Relaxed structures from a DFT study of one Cr atom on free-standing monolayer h-BN with a single N vacancy

They can include metastable forms and reference structures, such as a clean host or a free molecule. Learned potentials proposed many of the starting structures, and made any amorphous part.

A slab (B36CrN35, net moment 1 μB), relaxed in r2SCAN+rVV10:
72
Lattice="14.9964 0 0 -7.4982 12.9873 0 0 0 14" pbc="T T F"
B 6.239 0.717 5.989
B 8.738 0.717 5.988
N 6.239 2.16 5.977
N 8.739 2.16 5.977
B 4.989 2.881 6.015
B 7.489 2.881 5.96
B 9.989 2.881 6.014
N 2.491 4.326 6.046
N 4.989 4.325 5.977
N 7.489 4.324 5.952
N 9.988 4.325 5.978
N 12.487 4.326 6.047
B -1.259 5.044 6.047
B 1.24 5.044 6.047
B 3.74 5.046 5.989
B 6.239 5.046 5.96
B 8.739 5.046 5.96
B 11.238 5.046 5.99
N -1.258 6.487 5.986
N 1.24 6.487 5.985
N 3.739 6.489 5.969
N 6.239 6.489 5.976
N 8.739 6.489 5.977
N 11.238 6.489 5.971
B -2.509 7.211 5.976
B -0.009 7.21 5.976
B 2.49 7.211 5.974
B 4.989 7.21 5.988
B 7.489 7.211 6.013
B 9.988 7.211 5.99
N -2.51 8.655 5.986
N -0.009 8.654 5.963
N 2.491 8.655 5.983
N 4.989 8.652 6.043
N 9.989 8.652 6.046
B -3.76 9.377 6.047
B -1.26 9.375 5.976
B 1.241 9.375 5.975
B 3.741 9.377 6.044
N -1.261 10.818 5.985
N 1.242 10.818 5.983
B -2.511 11.54 6.047
B -0.009 11.54 5.974
B 2.492 11.54 6.044
N -2.507 12.983 6.046
N -0.009 12.982 5.969
N 2.488 12.983 6.043
N 3.743 2.162 6.116
N 11.234 2.162 6.114
N -0.009 4.32 6.117
N 7.489 8.65 6.113
N -3.762 10.82 6.117
N 3.744 10.82 6.113
B 3.746 0.717 6.16
B 11.232 0.717 6.157
B 2.493 2.886 6.16
B 12.484 2.886 6.159
B 6.237 9.37 6.156
B 8.741 9.37 6.158
B -0.009 2.884 6.303
B -5.006 11.538 6.302
B 4.987 11.538 6.299
N 2.51 0 6.368
N 12.467 0 6.365
N 1.254 2.175 6.367
N 13.724 2.175 6.366
N 6.233 10.799 6.364
N 8.745 10.799 6.365
B 1.317 0.761 6.711
B 13.661 0.761 6.708
B 7.488 11.452 6.706
Cr 7.487 12.981 8.048

A slab (B36CrN35, net moment 3 μB), relaxed in r2SCAN+rVV10:
72
Lattice="14.9964 0 0 -7.4982 12.9873 0 0 0 14" pbc="T T F"
B 6.229 0.71 5.945
B -2.508 7.192 5.949
B 9.981 7.207 5.945
N -2.498 8.634 5.915
N 9.991 8.649 5.927
B -3.745 9.352 5.908
B -1.248 9.359 5.927
N -3.731 10.792 5.9
N -1.246 10.804 5.916
B -2.491 11.524 5.909
N -2.512 12.967 5.927
B 3.733 0.694 5.97
B 8.722 0.719 6.005
N 3.709 2.133 6.005
N 6.214 2.154 5.967
N 8.711 2.163 6.012
B 4.96 2.869 5.991
B 7.463 2.883 5.985
N 4.966 4.315 6.008
N 7.464 4.328 5.988
N 9.963 4.331 6.011
B 1.221 5.015 6.05
B 3.713 5.025 6.028
B 6.216 5.049 5.999
B 11.219 5.044 6.003
B 8.715 5.053 5.985
N -1.26 6.469 5.988
N 1.237 6.466 6.015
N 3.734 6.482 6.03
N 6.227 6.498 6.009
N 8.722 6.498 5.967
N 11.229 6.485 5.952
B -0.009 7.192 5.987
B 2.486 7.203 6.02
B 4.985 7.229 6.03
B 7.476 7.226 5.991
N -0.001 8.638 5.96
N 2.5 8.652 6.016
N 7.488 8.678 6.007
B 1.248 9.369 5.988
B 8.746 9.377 5.972
N -6.227 10.819 5.998
N 1.248 10.813 5.991
B -4.966 11.505 5.951
B -0.002 11.533 5.951
N -5.003 12.94 5.994
N -0.019 12.977 5.954
N 9.969 0 6.063
B 1.189 0.557 6.129
N 1.17 2.048 6.122
B 2.435 2.814 6.054
B 9.957 2.889 6.064
N -0.027 4.287 6.095
N 2.46 4.277 6.051
N 12.465 4.324 6.06
B -1.271 5.024 6.052
N 5.007 8.688 6.053
B 3.748 9.392 6.052
B 6.261 9.441 6.057
N 3.755 10.837 6.098
N 6.293 10.92 6.127
B 2.494 11.545 6.055
B 7.593 11.648 6.134
B 11.203 0.731 6.204
N 11.197 2.173 6.181
B -0.055 2.837 6.219
B 12.449 2.889 6.202
B 4.996 11.586 6.222
N 12.438 0.022 6.406
N 13.68 2.175 6.404
B 13.594 0.79 6.84
Cr -7.413 12.927 8.1

A slab (B36CrN35, net moment 1 μB), relaxed in r2SCAN+rVV10:
72
Lattice="14.9964 0 0 -7.4982 12.9873 0 0 0 14" pbc="T T F"
Cr 7.489 12.983 5.952
B 1.317 0.761 7.291
B 13.661 0.761 7.291
B 7.489 11.451 7.293
N 2.51 0 7.635
N 12.468 0 7.634
N 1.254 2.175 7.635
N 13.724 2.175 7.635
N 6.233 10.799 7.635
N 8.745 10.799 7.635
B -0.009 2.884 7.699
B -5.006 11.538 7.699
B 4.987 11.538 7.7
B 3.746 0.717 7.842
B 11.232 0.717 7.842
B 2.493 2.886 7.842
B 12.484 2.886 7.842
B 6.237 9.37 7.843
B 8.741 9.37 7.843
N 3.743 2.162 7.886
N 11.235 2.162 7.886
N -0.009 4.32 7.885
N 7.489 8.65 7.887
N -3.762 10.82 7.885
N 3.744 10.82 7.886
B 6.239 0.717 8.012
B 8.739 0.717 8.012
N 6.239 2.16 8.024
N 8.739 2.16 8.023
B 4.989 2.881 7.987
B 7.489 2.881 8.04
B 9.989 2.881 7.986
N 2.491 4.326 7.956
N 4.99 4.325 8.024
N 7.489 4.325 8.048
N 9.988 4.325 8.023
N 12.487 4.326 7.955
B -1.258 5.044 7.954
B 1.24 5.044 7.955
B 3.74 5.046 8.012
B 6.239 5.046 8.041
B 8.739 5.046 8.04
B 11.238 5.046 8.011
N -1.258 6.487 8.015
N 1.24 6.487 8.016
N 3.739 6.489 8.032
N 6.239 6.489 8.024
N 8.739 6.489 8.023
N 11.238 6.489 8.03
B -2.509 7.211 8.026
B -0.009 7.21 8.025
B 2.49 7.211 8.027
B 4.989 7.211 8.013
B 7.489 7.211 7.987
B 9.989 7.211 8.011
N -2.51 8.655 8.016
N -0.009 8.654 8.038
N 2.491 8.655 8.017
N 4.989 8.652 7.957
N 9.989 8.652 7.955
B -3.76 9.377 7.955
B -1.26 9.376 8.025
B 1.241 9.376 8.026
B 3.741 9.377 7.956
N -1.261 10.818 8.016
N 1.242 10.818 8.017
B -2.511 11.54 7.955
B -0.009 11.54 8.027
B 2.492 11.54 7.956
N -2.507 12.983 7.956
N -0.009 12.982 8.032
N 2.488 12.983 7.956

A slab (B36CrN35, net moment 3 μB), relaxed in r2SCAN+rVV10:
72
Lattice="14.9964 0 0 -7.4982 12.9873 0 0 0 14" pbc="T T F"
Cr -0.021 0.121 5.898
B 7.48 11.381 7.145
N 6.237 10.762 7.579
N 8.723 10.761 7.574
N 7.48 8.61 7.795
B 6.234 9.337 7.777
B 8.727 9.337 7.774
B -5.07 11.522 7.768
B 5.035 11.522 7.776
B 3.653 0.702 7.948
B 1.073 0.752 7.874
B 13.887 0.752 7.879
B 7.48 7.179 7.921
N 4.984 8.633 7.922
N 9.977 8.633 7.917
B -3.783 9.375 7.929
B 3.747 9.375 7.935
N -3.8 10.821 7.89
N 3.764 10.821 7.899
B -2.546 11.538 7.944
N -5.142 12.977 7.875
N 5.106 12.977 7.884
B 6.208 0.703 7.981
B 8.753 0.703 7.985
B 11.307 0.702 7.957
N 3.701 2.146 8
N 6.22 2.144 8.004
N 8.741 2.144 8.009
N 11.26 2.146 8.01
N -1.242 2.185 8.014
N 1.206 2.185 8.007
B 2.467 2.886 8.032
B 4.965 2.861 8.017
B 7.48 2.859 8.014
B 9.996 2.861 8.024
B 12.494 2.886 8.04
N 4.972 4.305 8.036
N 7.48 4.301 8.019
N 9.988 4.305 8.041
B 6.227 5.022 8.015
B 8.733 5.022 8.017
N 3.731 6.483 8.039
N 6.229 6.463 7.978
N 8.732 6.463 7.978
N 11.23 6.483 8.038
B -2.524 7.22 8.039
B 2.488 7.22 8.041
B 4.983 7.194 7.984
B 9.978 7.194 7.982
N -2.526 8.662 7.995
N -0.018 8.668 8.029
N 2.49 8.662 8
B -1.275 9.384 8.002
B 1.239 9.384 8.005
N -1.28 10.826 7.979
N 1.244 10.826 7.983
B -0.018 11.54 7.982
B 2.51 11.538 7.952
N -2.566 12.98 7.952
N -0.018 12.98 7.98
N 2.53 12.98 7.96
B -0.018 2.935 8.055
N 2.475 4.329 8.073
N 12.486 4.329 8.078
N -0.018 4.361 8.102
B 3.729 5.04 8.053
B 11.232 5.041 8.057
B -1.272 5.069 8.092
B 1.236 5.069 8.09
N -1.27 6.508 8.078
N 1.235 6.508 8.077
B -0.018 7.228 8.064

A slab (B36CrN35, net moment 3 μB), relaxed in r2SCAN+rVV10:
72
Lattice="14.9964 0 0 -7.4982 12.9873 0 0 0 14" pbc="T T F"
B 0.011 0.007 6.262
B 13.691 0.827 6.805
B 7.56 11.447 6.812
N 12.491 0.034 7.017
N 6.272 10.805 7.022
B 5.028 11.564 7.054
B 11.251 0.741 7.223
N -1.268 2.229 7.168
B 6.265 9.377 7.229
N -6.205 10.779 7.18
N 3.78 10.844 7.215
N 10.011 0.016 7.313
N 11.247 2.186 7.321
B 12.481 2.927 7.332
B -0.02 2.965 7.317
N 5.016 8.666 7.316
N 7.514 8.651 7.33
B 8.773 9.35 7.344
B 3.774 9.4 7.298
B -4.943 11.492 7.33
B 2.527 11.56 7.297
N 5.027 0 7.441
N 7.518 0.009 7.425
B 3.773 0.715 7.449
B 6.269 0.728 7.445
B 8.763 0.733 7.393
N 8.753 2.175 7.431
N 1.219 2.279 7.448
B 2.503 2.915 7.443
B 9.999 2.9 7.422
N -0.006 4.391 7.4
N 2.511 4.358 7.433
B 1.26 5.084 7.432
B 3.762 5.069 7.441
N 3.765 6.511 7.423
N 6.258 6.497 7.434
B 2.52 7.239 7.419
B 5.014 7.227 7.395
B 7.508 7.214 7.428
N 2.525 8.68 7.379
B 1.275 9.398 7.404
N -3.701 10.791 7.414
N 1.279 10.838 7.38
B -2.468 11.541 7.442
B 0.028 11.555 7.422
N 3.747 2.167 7.455
N 6.254 2.171 7.46
B 4.999 2.889 7.46
B 7.502 2.893 7.463
N 5.004 4.335 7.46
N 7.503 4.335 7.484
N 10.002 4.34 7.496
N -2.5 4.358 7.465
B -1.253 5.09 7.452
B 6.254 5.055 7.464
B 8.752 5.056 7.5
B 11.248 5.066 7.508
N -3.738 6.503 7.539
N -1.237 6.522 7.497
N 1.268 6.522 7.45
N 8.756 6.496 7.5
B -2.486 7.226 7.519
B 0.018 7.238 7.469
B 10.009 7.212 7.513
N -4.977 8.647 7.476
N -2.471 8.66 7.503
N 0.026 8.676 7.459
B -3.719 9.362 7.463
B -1.224 9.389 7.473
N -1.218 10.829 7.457
N -4.918 12.908 7.458
Cr 0.909 0.53 7.738

A slab (B36CrN35, net moment 1 μB), relaxed in r2SCAN+rVV10:
72
Lattice="14.9964 0 0 -7.4982 12.9873 0 0 0 14" pbc="T T F"
B -6.19 12.867 5.926
N -5.053 12.909 6.978
N 6.286 10.88 7.102
B 7.57 11.615 7.078
N 4.953 0.008 7.238
B 3.687 0.726 7.172
N 5.014 8.692 7.22
B 3.756 9.399 7.235
B 6.269 9.423 7.191
N 3.755 10.841 7.247
N 7.472 0.013 7.307
B 6.214 0.73 7.278
Cr 0.58 0.789 7.328
N 3.702 2.163 7.347
N 6.224 2.172 7.283
B 4.966 2.888 7.319
B 7.482 2.891 7.335
N 4.987 4.337 7.347
B 6.239 5.056 7.329
N 3.757 6.527 7.337
N 6.246 6.502 7.301
B 5.008 7.245 7.279
B 7.495 7.22 7.331
N 2.503 8.683 7.296
N 7.498 8.663 7.291
B 1.251 9.398 7.334
N -1.256 10.835 7.348
N 1.247 10.84 7.311
B -4.982 11.483 7.296
B 5.013 11.55 7.278
B -2.507 11.55 7.322
B -0.008 11.558 7.319
B 2.499 11.557 7.311
N 9.977 0.012 7.373
B 8.725 0.732 7.351
N 8.739 2.173 7.38
N 7.49 4.333 7.351
B 3.752 5.085 7.402
B 8.743 5.051 7.408
N 8.745 6.493 7.409
B 2.505 7.244 7.369
N 0 8.678 7.406
B -1.252 9.392 7.413
B 8.747 9.362 7.392
N -3.738 10.805 7.413
N 8.757 10.798 7.357
B 11.219 0.725 7.492
N 11.256 2.167 7.532
B 9.996 2.889 7.459
N 9.997 4.329 7.469
B 11.25 5.045 7.527
N -3.746 6.488 7.514
N -1.25 6.514 7.537
N 1.256 6.53 7.486
B -2.5 7.221 7.512
B 0.002 7.239 7.481
B 9.998 7.206 7.467
N 10 8.647 7.473
N -2.496 8.66 7.477
B -3.746 9.366 7.47
B 12.517 2.881 7.613
N -2.489 4.325 7.599
N 2.512 4.381 7.559
B -1.252 5.08 7.622
B 1.261 5.096 7.61
N 4.959 12.973 7.55
B 13.669 0.667 7.733
B 2.501 2.935 7.664
N -0.002 4.393 7.732
N -1.206 2.144 7.773
B 0.042 2.976 7.918
N 1.291 2.321 8.074

A slab (B36N35, net moment 1 μB), relaxed in r2SCAN+rVV10:
71
Lattice="14.9964 0 0 -7.4982 12.9873 0 0 0 14" pbc="T T F"
N 4.974 0 6.999
N 7.497 0.002 7.006
N 10.02 0 6.998
B 1.145 0.662 6.983
B 3.708 0.715 6.992
B 6.236 0.719 7.002
B 8.758 0.719 7.002
B 11.286 0.715 6.99
B 13.849 0.662 6.982
N -1.21 2.118 6.985
N 1.208 2.118 6.985
N 3.729 2.154 6.992
N 6.241 2.163 7.001
N 8.753 2.163 7.001
N 11.265 2.154 6.991
B -0.001 2.885 6.988
B 2.472 2.855 6.992
B 4.986 2.88 6.999
B 7.497 2.884 7.002
B 10.008 2.88 6.998
B 12.522 2.855 6.991
N -2.489 4.309 6.998
N -0.001 4.325 6.998
N 2.486 4.309 6.999
N 4.993 4.325 7.002
N 7.497 4.329 7.004
N 10.001 4.325 7.001
B -1.249 5.046 7.003
B 1.246 5.046 7.003
B 3.74 5.042 7.003
B 11.254 5.042 7.002
B 6.245 5.052 7.003
B 8.749 5.052 7.003
N -1.252 6.491 7.011
N 1.249 6.491 7.012
N 3.749 6.493 7.007
N 6.249 6.501 7.003
N 8.745 6.501 7.002
N 11.245 6.493 7.006
B -2.501 7.215 7.01
B -0.001 7.214 7.015
B 2.499 7.215 7.011
B 5.001 7.227 7.003
B 7.497 7.229 7
B 9.993 7.227 7.003
N -5.012 8.679 6.999
N -2.504 8.659 7.012
N -0.001 8.658 7.018
N 2.501 8.659 7.012
N 5.009 8.679 6.999
N 7.497 8.681 6.993
B -3.753 9.384 7.004
B -1.253 9.381 7.015
B 1.25 9.381 7.015
B 3.751 9.384 7.003
B 6.261 9.418 6.992
B 8.733 9.418 6.992
N -3.754 10.825 6.999
N -1.253 10.825 7.012
N 1.251 10.825 7.011
N 3.751 10.825 6.998
N -6.27 10.882 6.986
N 6.268 10.882 6.985
B -5.002 11.546 6.989
B -2.506 11.545 7.004
B -0.001 11.545 7.01
B 2.504 11.545 7.003
B 4.999 11.546 6.988
B 7.497 11.664 6.985
N -5.061 12.976 6.986
N 5.059 12.976 6.985
